Relaxed point defects in BeZnGe2As4 (I-4)

Each is one defect in a periodic cell, named by the atoms that it adds and removes. Nearby atoms may have rearranged, and its site needn't be the most stable one. Unless it was free, the lattice is the bulk crystal's, which may come from another functional.

Zn in place of one Ge atom (As24Be6Ge11Zn7, charge -2), relaxed in r2SCAN:
48
Lattice="2.7655 -8.2966 -5.5246 2.7655 8.2966 -5.5246 8.2966 -2.7655 5.5246" pbc="T T T"
Zn 5.585 -2.756 -8.268
Ge 8.288 -0.064 -8.268
Zn 5.484 2.737 -8.254
As 4.079 -4.073 -6.841
As 6.987 -1.454 -6.823
As 4.061 1.449 -6.808
Be 8.278 -2.768 -5.568
Ge 5.533 -5.554 -5.526
Be 13.817 -2.773 -5.505
Zn 5.529 -0.005 -5.527
Ge 11.035 -0.007 -5.51
Be 8.298 2.755 -5.482
Ge 5.543 5.513 -5.522
As 4.076 -7 -4.173
As 6.975 -4.078 -4.203
As 12.511 -4.067 -4.159
As 4.073 -1.469 -4.229
As 9.566 -1.467 -4.207
As 6.984 1.449 -4.226
As 4.079 4.063 -4.197
Zn 8.283 -5.53 -2.761
Ge 5.472 -2.768 -2.79
Zn 2.776 -0.057 -2.791
Zn 8.293 0.052 -2.791
Ge 5.591 2.753 -2.796
Zn 8.288 5.528 -2.759
Ge 11.062 -2.699 -2.743
As 6.845 -1.316 -1.359
As 4.226 1.31 -1.359
As 9.746 -9.75 -1.316
As 6.832 -6.851 -1.324
As 4.228 -4.251 -1.315
As 9.755 -4.215 -1.336
As 1.31 -1.306 -1.3
As 9.753 1.32 -1.31
As 6.839 4.224 -1.303
Be 11.05 -5.528 0.02
Ge 8.304 -2.754 -0.015
Be 5.541 -0.002 -0.037
Be 11.077 0.013 -0.041
Ge 8.309 2.784 0.006
As 9.752 -6.852 1.318
As 6.852 -4.208 1.325
As 4.246 -1.306 1.305
As 9.771 -1.306 1.317
As 6.839 1.311 1.323
Ge 8.305 -5.529 2.762
Ge 8.308 -0.005 2.758

Ge in place of one Be atom (As24Be5Ge13Zn6, charge +2), loosely relaxed in r2SCAN:
48
Lattice="2.7655 -8.2966 -5.5246 2.7655 8.2966 -5.5246 8.2966 -2.7655 5.5246" pbc="T T T"
Zn 5.585 -2.808 -8.24
Ge 8.331 -0.047 -8.248
Zn 5.463 2.809 -8.241
As 4.068 -4.075 -6.831
As 6.981 -1.457 -6.825
As 4.076 1.453 -6.826
Ge 5.583 -5.496 -5.56
Ge 2.768 -8.295 -5.519
Be 8.295 -2.767 -5.524
Ge 5.533 0.001 -5.51
Ge 11.024 0.024 -5.485
Be 8.281 2.755 -5.544
Ge 5.564 5.489 -5.49
As 6.998 -4.064 -4.188
As 4.069 -1.458 -4.204
As 9.587 -1.457 -4.194
As 6.998 1.451 -4.204
As 4.066 4.067 -4.197
As 4.157 -6.882 -4.089
As 12.434 -4.18 -4.101
Zn 8.289 -5.526 -2.765
Ge 5.529 -2.755 -2.77
Zn 8.283 0 -2.763
Zn 2.811 0.067 -2.816
Ge 11.009 2.737 -2.813
Ge 5.542 2.759 -2.782
Zn 8.245 5.463 -2.814
Ge 11.025 -2.727 -2.729
As 9.652 -9.686 -1.432
As 1.407 -1.38 -1.43
As 6.845 -6.833 -1.321
As 4.227 -4.221 -1.334
As 9.735 -4.225 -1.326
As 6.837 -1.307 -1.327
As 4.237 1.309 -1.33
As 9.75 1.298 -1.332
As 6.822 4.224 -1.324
Ge 8.253 2.727 -0.051
Be 11.055 -5.513 -0.012
Ge 8.288 -2.761 -0.017
Be 5.539 -0.001 -0.016
Be 11.061 0.007 -0.012
As 9.757 -6.835 1.312
As 6.825 -4.22 1.291
As 4.231 -1.303 1.313
As 9.754 -1.309 1.297
As 6.818 1.312 1.33
Ge 8.341 0.03 2.715

Ge in place of one Be atom (As24Be5Ge13Zn6, charge +1, atomic moments summing to 0.5 μB), relaxed in r2SCAN:
48
Lattice="2.7655 -8.2966 -5.5246 2.7655 8.2966 -5.5246 8.2966 -2.7655 5.5246" pbc="T T T"
Ge 8.338 -0.028 -8.265
Zn 5.605 -2.812 -8.23
Zn 5.479 2.796 -8.245
As 4.074 -4.074 -6.831
As 7.006 -1.445 -6.831
As 4.067 1.459 -6.823
Ge 5.565 -5.514 -5.541
Be 8.303 -2.755 -5.529
Ge 5.528 -0.004 -5.515
Be 8.286 2.751 -5.514
As 7.004 -4.057 -4.203
As 4.063 -1.459 -4.203
As 9.599 -1.439 -4.206
As 6.99 1.447 -4.193
As 4.077 4.071 -4.211
As 4.134 -6.914 -4.104
As 12.414 -4.199 -4.05
Zn 8.285 -5.52 -2.765
Ge 5.531 -2.769 -2.772
Zn 8.287 -0.004 -2.758
Zn 2.814 0.064 -2.818
Ge 11.059 2.73 -2.796
Ge 5.536 2.769 -2.778
Zn 8.258 5.502 -2.804
Ge 11.014 -2.729 -2.725
As 9.614 -9.609 -1.429
As 1.491 -1.438 -1.43
As 6.808 -6.792 -1.322
As 4.275 -4.275 -1.335
As 9.725 -4.213 -1.312
As 6.83 -1.31 -1.323
As 4.233 1.315 -1.328
As 9.754 1.306 -1.327
As 6.825 4.245 -1.33
Ge 11.039 5.484 -0.054
Ge 8.243 -8.231 -0.001
Be 11.051 -5.516 -0.017
Ge 2.838 -2.844 -0.005
Ge 8.266 -2.767 0.009
Be 5.525 -0.011 -0.021
Be 11.053 0.006 -0.005
Ge 8.249 2.742 -0.037
As 9.762 -6.85 1.301
As 6.83 -4.233 1.337
As 4.226 -1.316 1.295
As 9.736 -1.299 1.314
As 6.8 1.314 1.31
Ge 8.306 0.056 2.715

Ge in place of one Zn atom (As24Be6Ge13Zn5, charge +2), loosely relaxed in r2SCAN:
48
Lattice="2.7655 -8.2966 -5.5246 2.7655 8.2966 -5.5246 8.2966 -2.7655 5.5246" pbc="T T T"
Zn 5.521 -2.76 -8.291
Ge 8.326 -0.022 -8.245
As 4.074 -4.068 -6.856
As 6.989 -1.477 -6.853
As 4.063 1.434 -6.841
Ge 5.552 -5.483 -5.547
Be 2.809 -2.755 -5.537
Be 8.304 -2.78 -5.54
Ge 11.057 -0.065 -5.536
Ge 5.588 -0.011 -5.514
Be 8.303 2.722 -5.52
Ge 5.475 5.545 -5.496
As 4.092 -6.996 -4.206
As 7.015 -4.084 -4.195
As 12.52 -4.1 -4.219
As 9.582 -1.468 -4.194
As 4.068 -1.428 -4.207
As 6.99 1.458 -4.179
As 4.056 4.069 -4.183
Ge 2.774 -5.529 -2.756
Zn 8.323 -5.534 -2.753
Ge 11.057 -2.799 -2.817
Ge 5.555 -2.739 -2.82
Zn 2.753 0.007 -2.766
Zn 8.285 -0.012 -2.758
Ge 5.52 2.764 -2.756
Zn 8.287 5.52 -2.767
Ge 11.018 2.775 -2.725
As 9.763 -9.758 -1.354
As 6.873 -6.842 -1.303
As 4.236 -4.188 -1.316
As 9.765 -4.213 -1.312
As 1.302 -1.296 -1.322
As 6.823 -1.317 -1.311
As 4.199 1.302 -1.321
As 9.725 1.299 -1.318
As 6.841 4.218 -1.328
Ge 8.302 -2.76 -0.007
Be 5.518 0.01 -0.007
Be 11.054 0.038 -0.006
Ge 8.273 2.755 -0.004
Be 11.013 5.527 -0.015
As 9.742 -6.829 1.323
As 6.839 -4.219 1.308
As 4.221 -1.309 1.313
As 9.765 -1.316 1.31
As 6.829 1.305 1.329
Ge 8.311 0.006 2.738

Ge in place of one Zn atom (As24Be6Ge13Zn5, charge +1, atomic moments summing to 0.5 μB), loosely relaxed in r2SCAN:
48
Lattice="2.7655 -8.2966 -5.5246 2.7655 8.2966 -5.5246 8.2966 -2.7655 5.5246" pbc="T T T"
Zn 5.518 -2.761 -8.293
Ge 8.296 -0.022 -8.273
As 4.072 -4.069 -6.851
As 6.981 -1.478 -6.853
As 4.061 1.417 -6.809
Ge 11.037 -0.021 -5.56
Ge 5.551 -5.502 -5.544
Be 8.304 -2.773 -5.537
Be 2.797 -2.737 -5.546
Ge 5.564 -0.023 -5.505
Be 8.315 2.716 -5.505
Ge 5.495 5.546 -5.49
As 4.11 -7.032 -4.243
As 7.011 -4.078 -4.198
As 12.518 -4.086 -4.215
As 4.072 -1.454 -4.187
As 9.589 -1.454 -4.206
As 6.991 1.45 -4.186
As 4.056 4.073 -4.186
Ge 2.787 -5.505 -2.759
Zn 8.299 -5.544 -2.757
Ge 5.559 -2.754 -2.784
Ge 11.052 -2.784 -2.8
Zn 2.757 0.002 -2.764
Zn 8.296 -0.004 -2.761
Ge 5.522 2.76 -2.762
Ge 11.047 2.784 -2.753
Zn 8.286 5.511 -2.772
As 9.743 -9.756 -1.347
As 6.827 -6.843 -1.334
As 9.756 -4.227 -1.322
As 1.307 -1.305 -1.323
As 6.85 -1.305 -1.311
As 4.208 1.302 -1.321
As 9.743 1.311 -1.329
As 6.839 4.214 -1.323
As 4.29 -4.172 -1.244
Ge 8.304 -2.772 0
Be 5.524 0 -0.009
Be 11.048 0.033 0.001
Ge 8.282 2.751 -0.003
Be 11.012 5.522 -0.029
As 9.71 -6.787 1.275
As 6.832 -4.222 1.316
As 4.229 -1.312 1.329
As 9.767 -1.316 1.316
As 6.829 1.302 1.33
Ge 8.302 -0.004 2.748

As in place of one Ge atom (As49Be12Ge23Zn12, charge +1), relaxed in r2SCAN:
96
Lattice="-8.2966 -8.2966 -5.5246 8.2966 -8.2966 -5.5246 5.5311 -5.5311 11.0491" pbc="T T T"
As 1.314 -15.284 -9.725
Zn 0.001 -13.831 -8.297
As 1.462 -18.051 -6.851
As 1.458 -12.52 -6.865
As -4.059 -12.517 -6.838
Be 2.773 -13.792 -5.529
Ge -5.528 -11.059 -5.524
Ge 5.54 -11.055 -5.528
Ge 0.027 -11.047 -5.539
Be -8.29 -8.295 -5.524
As 4.072 -18.044 -4.205
As 1.481 -15.155 -4.217
As -1.473 -12.498 -4.213
As 4.086 -12.51 -4.199
As -4.066 -9.608 -4.204
As 1.465 -9.599 -4.198
As 6.999 -9.607 -4.202
As -1.462 -6.982 -4.196
As 4.073 -6.98 -4.202
As 0.005 -13.827 -2.763
Ge 5.546 -13.821 -2.765
Zn 8.298 -11.061 -2.763
Zn 2.783 -11.05 -2.782
Ge -5.524 -8.294 -2.76
Ge 0.005 -8.282 -2.763
Ge 5.528 -8.303 -2.774
Zn -2.769 -5.528 -2.756
Zn 2.779 -5.523 -2.762
Zn 2.783 -16.602 -2.744
Zn -2.773 -11.047 -2.744
As 1.319 -17.908 -1.332
As 4.236 -15.285 -1.332
As -4.225 -12.365 -1.332
As 1.328 -12.351 -1.316
As 6.848 -12.365 -1.327
As 4.224 -9.758 -1.323
As -1.308 -9.742 -1.331
As -4.229 -6.836 -1.316
As 1.315 -6.826 -1.33
As 6.841 -6.842 -1.34
As -1.306 -4.223 -1.328
Ge 2.775 -19.365 0
Be 0.036 -16.596 0.002
Be 5.54 -16.595 -0.001
Ge -2.776 -13.805 0.014
Ge 2.783 -13.85 0.012
Ge 8.299 -13.833 -0.004
Be -0.03 -11.057 0.004
Be 5.534 -11.067 -0.002
Be 11.061 -11.061 0.002
Ge -2.764 -8.291 0.004
Ge 2.764 -8.297 -0.006
Ge 8.277 -8.311 -0.012
Be 5.53 -5.566 -0.004
Be 0.004 -5.525 -0.001
As 4.229 -17.904 1.319
As 1.313 -15.281 1.336
As 6.842 -15.284 1.323
As -1.308 -12.37 1.335
As 4.228 -12.374 1.324
As 9.759 -12.378 1.317
As 1.31 -9.76 1.311
As 6.84 -9.761 1.329
As -1.3 -6.841 1.319
As 4.216 -6.847 1.327
As 1.311 -4.214 1.325
Zn 5.519 -8.311 2.742
Ge 2.78 -16.597 2.767
Ge 8.308 -16.587 2.756
Zn 0.008 -13.821 2.769
Zn 5.539 -13.832 2.758
Zn 11.066 -13.824 2.758
Ge -2.77 -11.055 2.772
Ge 2.773 -11.056 2.759
Ge 8.305 -11.072 2.761
Zn -0.002 -8.304 2.752
Ge 2.76 -5.533 2.764
As -1.45 -15.13 4.195
As 4.077 -15.129 4.2
As 9.612 -15.13 4.194
As 1.465 -12.513 4.197
As 6.986 -12.521 4.198
As 12.523 -12.526 4.195
As -1.45 -9.601 4.195
As 4.082 -9.599 4.203
As 1.457 -6.999 4.192
As 6.973 -7.008 4.209
Be 2.768 -13.823 5.525
Be 8.303 -13.823 5.52
Ge 0.004 -11.061 5.526
Ge 5.535 -11.062 5.532
Be 2.766 -8.297 5.524
As 1.464 -9.61 6.848
As 6.997 -9.594 6.842
As 4.077 -6.988 6.846
Ge 5.537 -8.293 8.289

One interstitial Ga atom (As24Be6GaGe12Zn6, charge +3), loosely relaxed in r2SCAN:
49
Lattice="2.7655 -8.2966 -5.5246 2.7655 8.2966 -5.5246 8.2966 -2.7655 5.5246" pbc="T T T"
Zn 5.519 2.765 -8.282
Zn 5.698 -2.748 -8.201
As 4.062 -4.138 -6.855
As 4.042 1.466 -6.859
As 6.971 -1.358 -6.806
Ge 5.539 -5.578 -5.511
Be 8.216 -2.735 -5.507
Ge 5.481 0.042 -5.484
Ge 11.021 -0.008 -5.488
Be 8.288 2.744 -5.541
Be 2.818 8.255 -5.51
As 12.475 -4.088 -4.262
As 4.162 4.07 -4.261
As 4.048 -7.007 -4.182
As 7.005 -4.123 -4.218
As 4.091 -1.504 -4.219
As 9.597 -1.503 -4.19
As 7.014 1.438 -4.2
Ge 5.546 -8.291 -2.787
Zn 8.304 -5.576 -2.78
Ge 5.551 -2.81 -2.787
Zn 2.823 -0.059 -2.759
Zn 8.257 -0.09 -2.768
Ge 5.518 2.719 -2.779
Ge 11.028 -2.799 -2.731
As 6.678 4.374 -1.465
As 4.231 -4.245 -1.351
As 1.32 -1.316 -1.352
As 9.64 1.404 -1.398
As 6.854 -6.856 -1.336
As 9.723 -4.261 -1.341
As 6.818 -1.346 -1.331
As 4.231 1.288 -1.329
As 9.648 -9.857 -1.227
Ge 8.122 2.964 -0.189
Ge 2.829 -2.728 -0.075
Be 11.035 -5.506 -0.012
Ge 8.253 -2.819 -0.034
Be 5.559 0.009 -0.032
Be 11.023 -0.046 -0.004
As 9.787 -6.873 1.288
As 6.822 -4.26 1.312
As 4.255 -1.288 1.286
As 6.906 1.317 1.273
Ga 9.736 1.458 1.346
As 9.71 -1.418 1.368
Ge 8.342 -5.529 2.715
Zn 5.54 -2.755 2.689
Ge 8.213 -0.171 2.872

Ga in place of one Be atom (As24Be5GaGe12Zn6, charge +1), loosely relaxed in r2SCAN:
48
Lattice="2.7655 -8.2966 -5.5246 2.7655 8.2966 -5.5246 8.2966 -2.7655 5.5246" pbc="T T T"
Ga 5.532 -0.002 -11.046
Zn 5.567 -2.799 -8.25
Ge 8.332 -0.02 -8.266
Zn 5.496 2.808 -8.243
As 4.078 -4.078 -6.828
As 6.991 -1.45 -6.844
As 4.075 1.454 -6.838
Ge 5.573 -5.512 -5.537
Be 8.299 -2.756 -5.531
Ge 5.54 0.003 -5.524
Ge 11.046 0.021 -5.509
Ge 5.546 5.5 -5.514
As 7.006 -4.059 -4.2
As 4.081 -1.451 -4.208
As 9.598 -1.449 -4.201
As 6.995 1.454 -4.201
As 4.064 4.067 -4.202
As 4.151 -6.89 -4.098
As 12.433 -4.171 -4.106
Zn 8.286 -5.527 -2.763
Ge 5.533 -2.763 -2.77
Zn 2.793 0.037 -2.808
Zn 8.286 -0.002 -2.764
Ge 11.035 2.729 -2.802
Ge 5.535 2.764 -2.778
Zn 8.253 5.487 -2.813
Ge 11.027 -2.747 -2.737
As 9.656 -9.689 -1.427
As 1.394 -1.387 -1.425
As 6.846 -6.835 -1.311
As 4.233 -4.219 -1.316
As 9.732 -4.223 -1.316
As 6.835 -1.305 -1.325
As 4.228 1.307 -1.335
As 9.741 1.303 -1.326
As 6.829 4.228 -1.327
Be 5.525 -5.539 -0.012
Be 11.061 -5.518 -0.008
Ge 8.28 -2.766 -0.007
Be 5.527 -0.003 -0.014
Be 11.054 -0.001 -0.011
Ge 8.255 2.742 -0.026
As 9.764 -6.845 1.313
As 6.831 -4.23 1.311
As 4.219 -1.311 1.304
As 9.742 -1.308 1.31
As 6.812 1.311 1.321
Ge 8.314 0.032 2.73

Ga in place of one Zn atom (As24Be6GaGe12Zn5, charge +1), loosely relaxed in r2SCAN:
48
Lattice="2.7655 -8.2966 -5.5246 2.7655 8.2966 -5.5246 8.2966 -2.7655 5.5246" pbc="T T T"
Zn 5.522 -2.765 -8.288
Ge 8.312 -0.014 -8.272
As 4.073 -4.074 -6.851
As 6.987 -1.467 -6.854
As 4.071 1.442 -6.841
Ge 5.544 -5.508 -5.539
Be 2.783 -2.758 -5.536
Be 8.3 -2.772 -5.536
Ge 5.56 -0.009 -5.519
Ge 11.06 -0.034 -5.531
Be 8.301 2.746 -5.524
Ge 5.503 5.535 -5.512
As 4.085 -6.992 -4.206
As 6.999 -4.077 -4.199
As 12.522 -4.088 -4.209
As 9.593 -1.462 -4.195
As 4.067 -1.441 -4.201
As 6.991 1.456 -4.192
As 4.062 4.073 -4.19
Ga 2.771 -5.533 -2.759
Zn 8.298 -5.534 -2.76
Ge 11.061 -2.783 -2.79
Ge 5.544 -2.75 -2.791
Zn 2.755 0.003 -2.763
Zn 8.288 -0.006 -2.761
Ge 5.528 2.765 -2.764
Ge 11.044 2.765 -2.75
Zn 8.288 5.526 -2.762
As 9.756 -9.756 -1.339
As 6.854 -6.845 -1.312
As 4.231 -4.204 -1.32
As 9.753 -4.22 -1.324
As 1.305 -1.307 -1.323
As 6.836 -1.313 -1.315
As 4.211 1.306 -1.327
As 9.739 1.303 -1.325
As 6.842 4.218 -1.323
Ge 8.299 -2.767 -0.002
Be 5.524 0.005 -0.007
Be 11.058 0.017 -0.007
Ge 8.288 2.758 -0.002
Be 11.04 5.529 -0.011
As 9.75 -6.837 1.319
As 6.836 -4.22 1.323
As 4.223 -1.313 1.317
As 9.759 -1.313 1.317
As 6.831 1.31 1.329
Ge 8.302 0.001 2.746
